Relaxed point defects in GaPSi6 (R3m)

Each is one defect in a periodic cell, named by the atoms that it adds and removes. Nearby atoms may have rearranged, and its site needn't be the most stable one. Unless it was free, the lattice is the bulk crystal's, which may come from another functional.

One interstitial P atom (Ga8P9Si48, charge +2, atomic moments summing to 0.5 μB), loosely relaxed in r2SCAN:
65
Lattice="-7.6986 4.4448 6.2804 -7.6986 -4.4448 -6.2804 0 -8.8896 6.2804" pbc="T T T"
Ga -7.691 -4.442 -5.042
Ga -3.858 -1.783 -2.317
Si -5.731 -5.612 -1.964
Si -7.669 -2.165 -1.969
Ga -7.666 -8.868 -1.874
Si -9.619 -5.547 -1.939
Ga -11.547 -2.225 -1.915
Si -7.695 -6.628 -1.139
Si -5.834 -3.442 -1.054
Si -9.581 -3.327 -1.15
P -3.844 -2.733 -0.227
Si -5.797 -9.976 1.139
Si -9.638 -10.012 1.212
Ga -11.545 -6.676 1.229
Si -7.717 -6.683 1.199
Ga -3.849 -6.662 1.228
Si -13.466 -3.355 1.198
Si -9.622 -3.355 1.197
Si -11.545 -0.085 1.15
Ga -7.703 0.004 1.236
Si -3.848 -0.039 1.212
Si -5.885 -3.389 1.314
Si -1.807 -3.389 1.316
Si -7.688 -11.094 1.969
Si -9.622 -7.799 1.991
Si -5.784 -7.77 1.978
P -7.778 -4.492 2.032
Si -11.544 -4.441 1.955
Si -3.846 -4.431 1.981
Si -13.467 -1.134 1.976
Si -9.623 -1.134 1.976
Si -5.785 -1.124 2.002
Si -1.911 -1.125 2.002
Si -13.477 -7.781 4.328
Si -9.616 -7.781 4.33
Si -5.833 -7.704 4.316
Si -1.859 -7.705 4.313
Si -11.546 -4.466 4.294
Si -3.846 -4.417 4.343
Si -9.66 -1.168 4.317
Si -5.773 -1.103 4.341
Si -7.724 2.28 4.311
Ga -7.728 -4.422 4.407
Si -11.547 -8.881 5.094
P -7.691 -8.863 5.119
Si -13.455 -5.564 5.099
Si -9.638 -5.563 5.1
P -11.545 -2.271 5.112
Si -7.697 -2.183 5.144
P -3.846 -2.199 5.115
Si -5.813 1.117 5.132
Si -3.846 -8.648 5.158
Si -5.768 -5.502 5.155
Si -1.925 -5.505 5.154
Si -9.555 1.002 5.228
Si -9.597 -5.532 7.42
Si -5.754 -5.568 7.493
Si -7.676 -2.24 7.481
P -11.547 -6.698 8.029
Si -7.705 -6.649 8.25
P -3.846 -6.693 8.254
Si -5.769 -3.355 8.27
Si -9.611 -3.325 8.256
P -7.613 -0.048 8.311
P -7.701 -4.418 11.403

P in place of one Ga atom (Ga7P9Si48, charge +1, atomic moments summing to 0.4 μB), loosely relaxed in r2SCAN:
64
Lattice="-7.6986 4.4448 6.2804 -7.6986 -4.4448 -6.2804 0 -8.8896 6.2804" pbc="T T T"
P -7.699 -4.482 -5.003
Ga -7.698 -8.902 -1.923
Si -9.602 -5.552 -1.931
Si -5.795 -5.551 -1.931
Si -7.699 -2.259 -1.933
Ga -11.554 -2.23 -1.921
Ga -3.843 -2.23 -1.921
Si -7.698 -6.672 -1.165
Si -9.625 -3.339 -1.152
Si -5.772 -3.339 -1.152
Si -9.639 -10.046 1.163
Si -5.758 -10.046 1.163
Ga -11.55 -6.677 1.213
Si -7.699 -6.69 1.178
Ga -3.847 -6.677 1.214
Si -13.51 -3.353 1.17
Si -1.887 -3.353 1.17
Si -9.621 -3.349 1.189
Si -5.776 -3.349 1.189
Si -11.578 -0.004 1.154
Ga -7.699 -0.012 1.224
Si -3.819 -0.004 1.154
Si -7.698 -11.17 1.982
Si -9.606 -7.81 1.98
Si -5.791 -7.81 1.98
P -7.698 -4.464 1.954
Si -11.557 -4.425 1.982
Si -3.84 -4.425 1.982
Si -13.513 -1.117 2.005
Si -9.653 -1.13 1.976
Si -5.743 -1.129 1.976
Si -1.884 -1.117 2.005
Si -13.454 -7.77 4.287
Si -9.619 -7.787 4.322
Si -5.778 -7.787 4.322
Si -1.943 -7.77 4.287
Si -11.546 -4.447 4.323
Si -3.85 -4.447 4.323
Si -9.63 -1.127 4.32
Si -5.767 -1.127 4.32
Si -7.698 2.208 4.327
Ga -7.698 -4.46 4.351
Si -11.552 -8.881 5.09
P -7.698 -8.896 5.084
Si -3.845 -8.881 5.09
Si -13.459 -5.566 5.103
Si -9.632 -5.567 5.11
Si -5.764 -5.567 5.11
Si -1.937 -5.566 5.103
P -11.546 -2.225 5.092
Si -7.699 -2.225 5.088
P -3.851 -2.224 5.091
Si -9.611 1.094 5.11
Si -5.785 1.095 5.11
Si -7.698 -2.256 7.431
Si -9.632 -5.578 7.453
Si -5.766 -5.578 7.453
P -11.548 -6.691 8.237
P -3.849 -6.69 8.237
Si -9.615 -3.358 8.231
Si -5.782 -3.358 8.23
P -7.699 -0.04 8.235
Si -7.699 -6.652 8.258
P -7.699 -4.412 11.36

P in place of one Si atom (Ga8P9Si47, charge -1), loosely relaxed in r2SCAN:
64
Lattice="-7.6986 4.4448 6.2804 -7.6986 -4.4448 -6.2804 0 -8.8896 6.2804" pbc="T T T"
Ga -7.707 -4.505 -5.076
Si -9.634 -5.594 -1.995
Si -5.779 -5.554 -1.963
Si -7.713 -2.248 -1.982
Ga -7.636 -8.911 -1.945
Ga -11.542 -2.227 -1.923
Ga -3.88 -2.187 -1.935
Si -7.7 -6.674 -1.186
Si -9.621 -3.365 -1.171
Si -5.789 -3.327 -1.165
P -2.199 -3.244 1.121
Si -9.618 -9.998 1.164
Si -5.767 -10.016 1.173
Ga -11.532 -6.681 1.216
Si -7.696 -6.655 1.163
Ga -3.836 -6.644 1.213
Si -13.387 -3.389 1.218
Si -9.613 -3.348 1.193
Si -5.823 -3.309 1.176
Si -11.549 0.007 1.191
Ga -7.717 0.008 1.233
Si -3.88 0.032 1.167
Si -7.707 -11.135 1.949
Si -3.939 -4.384 1.911
Si -2.009 -1.122 1.919
Si -9.594 -7.784 1.972
Si -5.783 -7.773 1.962
Si -11.486 -4.45 1.972
P -7.719 -4.428 1.958
Si -13.45 -1.148 1.97
Si -9.645 -1.11 2.003
Si -5.775 -1.096 1.979
Si -13.464 -7.799 4.328
Si -9.61 -7.778 4.324
Si -5.794 -7.767 4.309
Si -1.923 -7.756 4.315
Si -11.536 -4.469 4.319
Si -3.837 -4.445 4.274
Si -5.776 -1.099 4.325
Ga -7.692 -4.42 4.355
Si -9.633 -1.107 4.367
Si -7.715 2.193 4.373
Si -11.532 -8.886 5.123
P -7.703 -8.905 5.099
Si -3.86 -8.849 5.102
Si -13.449 -5.583 5.13
Si -9.61 -5.555 5.125
Si -5.761 -5.548 5.107
Si -1.906 -5.53 5.092
P -11.557 -2.233 5.094
Si -7.691 -2.196 5.143
P -3.853 -2.233 5.091
Si -9.708 1.139 5.143
Si -5.768 1.109 5.151
Si -5.776 -5.57 7.466
Si -9.619 -5.53 7.473
Si -7.624 -2.204 7.494
P -11.54 -6.646 8.24
P -3.846 -6.641 8.234
Si -7.714 -6.654 8.287
Si -5.762 -3.369 8.259
Si -9.582 -3.294 8.25
P -7.504 -0.035 8.275
P -7.702 -4.451 11.37

Si in place of one Ga atom (Ga15P16Si97, charge +1), relaxed in r2SCAN:
128
Lattice="0 8.8896 12.5607 7.6986 -4.4448 12.5607 7.6986 4.4448 -12.5607" pbc="T T T"
Si 7.698 4.443 -11.371
Si 5.797 3.343 -8.233
Si 9.601 3.342 -8.232
Si 7.698 6.649 -8.224
Ga 3.853 2.222 -5.059
Si 7.699 2.232 -5.085
Ga 11.544 2.222 -5.059
Si 5.772 5.554 -5.092
Si 9.627 5.555 -5.093
Ga 7.698 8.883 -5.059
P 7.699 4.451 -4.324
Si 5.78 1.113 -1.964
Si 9.62 1.113 -1.965
Si 3.858 4.46 -1.955
Si 11.539 4.46 -1.955
Si 5.778 7.771 -1.963
Si 9.621 7.77 -1.962
Si 1.95 1.123 -1.945
Si 13.448 1.121 -1.944
Ga 7.699 4.444 -1.926
Si 7.698 11.097 -1.937
Si 5.766 3.326 -1.168
Si 9.631 3.326 -1.167
Si 7.699 6.67 -1.156
Si 3.852 0.029 1.179
Ga 7.698 0.004 1.21
Si 11.545 0.028 1.179
Si 1.941 3.32 1.169
Si 5.787 3.339 1.175
Si 9.613 3.338 1.177
Si 13.458 3.32 1.168
Ga 3.855 6.661 1.211
Si 7.699 6.671 1.187
Ga 11.543 6.661 1.212
Si 5.787 9.989 1.171
Si 9.611 9.991 1.17
P 3.863 2.235 1.961
Si 7.699 2.228 1.989
P 11.537 2.234 1.961
Si 5.786 5.549 1.98
Si 9.612 5.548 1.979
P 7.699 8.889 1.963
Si 5.777 -1.114 4.32
Si 9.621 -1.115 4.322
Si 7.699 2.233 4.334
Si 13.472 5.549 4.32
Si 1.927 5.55 4.319
Si 5.772 5.553 4.325
Si 9.626 5.554 4.324
Si 3.847 8.898 4.33
Si 11.55 8.899 4.33
Ga 3.855 2.222 4.361
Ga 11.542 2.222 4.361
Ga 7.698 8.88 4.362
Si 1.923 1.107 5.123
Si 5.785 1.1 5.116
Si 9.611 1.1 5.114
Si 13.473 1.106 5.124
Si 3.849 4.45 5.125
Si 11.549 4.45 5.125
P 7.699 4.452 5.097
Si 5.76 7.77 5.115
Si 9.636 7.771 5.116
Si 7.698 11.106 5.131
Si 7.698 -2.213 7.473
Si 5.774 1.112 7.461
Si 9.624 1.112 7.459
Ga 7.699 4.443 7.496
Si 3.853 4.455 7.47
Si 11.544 4.455 7.47
Si 1.922 7.776 7.462
Si 5.778 7.773 7.46
Si 9.62 7.772 7.461
Si 13.476 7.777 7.461
P 7.699 0.005 8.235
P 3.847 6.675 8.236
P 11.551 6.675 8.236
Si 3.853 0.007 8.262
Si 11.544 0.007 8.262
Si 1.938 3.328 8.255
Si 5.766 3.326 8.253
Si 9.631 3.327 8.255
Si 13.459 3.328 8.253
Si 7.699 6.669 8.264
Si 5.785 9.988 8.252
Si 9.612 9.988 8.251
Ga 7.699 0.003 10.632
Si 5.78 3.333 10.597
Si 9.619 3.333 10.599
Ga 3.855 6.662 10.633
Si 7.698 6.674 10.608
Ga 11.541 6.661 10.633
Si 5.759 -1.106 11.387
Si 9.638 -1.105 11.388
P 3.852 2.232 11.373
Si 7.699 2.228 11.407
P 11.547 2.232 11.372
Si 1.924 5.542 11.389
Si 5.786 5.547 11.399
Si 9.61 5.546 11.398
Si 13.472 5.542 11.391
Si 3.863 8.889 11.399
P 7.699 8.893 11.373
Si 11.535 8.889 11.399
Si 5.773 5.552 13.743
Si 9.624 5.552 13.742
Si 7.698 2.228 13.75
Si 7.699 -2.235 14.53
Si 5.787 1.096 14.537
Si 9.609 1.096 14.536
P 7.698 4.447 14.52
Si 3.848 4.454 14.547
Si 11.547 4.453 14.547
Si 1.919 7.781 14.522
Si 5.759 7.768 14.537
Si 9.637 7.767 14.539
Si 13.478 7.78 14.52
Ga 7.698 4.442 16.918
P 7.7 -0.007 17.649
P 3.842 6.678 17.648
P 11.555 6.677 17.648
Si 5.767 3.323 17.674
Si 9.629 3.323 17.676
Si 7.698 6.668 17.687
Si 7.698 2.233 20.831
Si 5.791 5.544 20.825
Si 9.606 5.544 20.824
P 7.7 4.452 23.975

Si in place of one P atom (Ga16P15Si97, charge -1), relaxed in r2SCAN:
128
Lattice="0 8.8896 12.5607 7.6986 -4.4448 12.5607 7.6986 4.4448 -12.5607" pbc="T T T"
Ga 7.699 4.442 -11.344
Si 5.786 3.337 -8.234
Si 9.611 3.336 -8.233
Si 7.697 6.666 -8.227
Ga 3.86 2.227 -5.056
Si 7.699 2.216 -5.091
Ga 11.537 2.227 -5.056
Si 5.76 5.563 -5.098
Si 9.638 5.562 -5.099
Ga 7.698 8.879 -5.054
Si 7.697 4.447 -4.302
Si 1.931 1.112 -1.961
Si 5.776 1.123 -1.969
Si 9.622 1.123 -1.97
Si 13.467 1.111 -1.96
Si 3.861 4.45 -1.959
Si 11.536 4.449 -1.959
Si 5.786 7.773 -1.965
Si 9.611 7.773 -1.965
Si 7.698 11.121 -1.95
Ga 7.698 4.443 -1.934
Si 5.779 3.335 -1.151
Si 9.618 3.334 -1.15
Si 7.698 6.655 -1.143
Si 3.848 0.011 1.187
Ga 7.698 -0.003 1.213
Si 11.549 0.011 1.187
Si 1.922 3.329 1.179
Si 5.77 3.329 1.181
Si 9.627 3.328 1.182
Si 13.476 3.329 1.178
Ga 3.848 6.666 1.212
Si 7.698 6.684 1.188
Ga 11.548 6.666 1.212
Si 5.774 10.002 1.18
Si 9.624 10.003 1.178
P 3.849 2.228 1.956
Si 7.698 2.227 1.983
P 11.548 2.229 1.955
Si 5.783 5.549 1.974
Si 9.612 5.549 1.972
P 7.699 8.896 1.952
Si 5.774 -1.114 4.321
Si 9.624 -1.114 4.322
Ga 3.845 2.217 4.346
Si 7.698 2.229 4.33
Ga 11.551 2.218 4.345
Si 1.925 5.553 4.321
Si 5.767 5.553 4.32
Si 9.63 5.554 4.319
Si 13.472 5.552 4.322
Si 3.85 8.902 4.33
Ga 7.698 8.889 4.342
Si 11.546 8.901 4.329
Si 1.928 1.112 5.118
Si 5.78 1.104 5.116
Si 9.616 1.105 5.114
Si 13.466 1.112 5.119
Si 3.847 4.444 5.126
Si 11.548 4.445 5.125
P 7.698 4.452 5.098
Si 5.766 7.771 5.113
Si 9.63 7.77 5.115
Si 7.698 11.096 5.127
Si 7.698 -2.213 7.472
Si 5.779 1.104 7.465
Si 9.618 1.105 7.463
Ga 7.697 4.439 7.502
Si 3.845 4.461 7.474
Si 11.55 4.462 7.473
Si 1.922 7.779 7.464
Si 5.767 7.77 7.462
Si 9.631 7.768 7.463
Si 13.476 7.78 7.462
P 7.699 0.008 8.236
Si 1.949 3.327 8.248
Si 13.446 3.328 8.247
P 3.849 6.673 8.237
P 11.55 6.673 8.238
Si 5.792 9.975 8.243
Si 9.605 9.973 8.242
Si 3.858 0.02 8.253
Si 11.538 0.021 8.253
Si 5.759 3.324 8.254
Si 9.635 3.325 8.256
Si 7.698 6.67 8.262
Ga 7.698 -0.007 10.637
Si 5.775 3.332 10.601
Si 9.622 3.331 10.603
Ga 3.847 6.67 10.638
Si 7.698 6.677 10.609
Ga 11.549 6.669 10.639
Si 5.757 -1.116 11.392
Si 9.639 -1.115 11.393
P 3.845 2.228 11.372
Si 7.698 2.225 11.403
P 11.552 2.228 11.373
Si 1.915 5.545 11.393
Si 5.782 5.549 11.396
Si 9.613 5.549 11.395
Si 13.481 5.545 11.394
Si 3.858 8.901 11.401
P 7.699 8.898 11.374
Si 11.539 8.9 11.402
Si 7.698 2.229 13.75
Si 5.771 5.554 13.742
Si 9.627 5.555 13.741
Si 7.699 -2.218 14.548
Si 5.782 1.102 14.536
Si 9.614 1.102 14.535
Si 3.847 4.449 14.544
P 7.699 4.45 14.519
Si 11.55 4.449 14.544
Si 1.936 7.772 14.541
Si 5.763 7.772 14.535
Si 9.633 7.772 14.536
Si 13.461 7.772 14.54
Ga 7.698 4.443 16.92
P 7.698 0.001 17.662
Si 5.762 3.325 17.676
Si 9.634 3.326 17.677
P 3.844 6.676 17.66
Si 7.698 6.673 17.686
P 11.553 6.676 17.661
Si 7.698 2.224 20.824
Si 5.778 5.553 20.815
Si 9.619 5.553 20.813
P 7.699 4.454 23.936
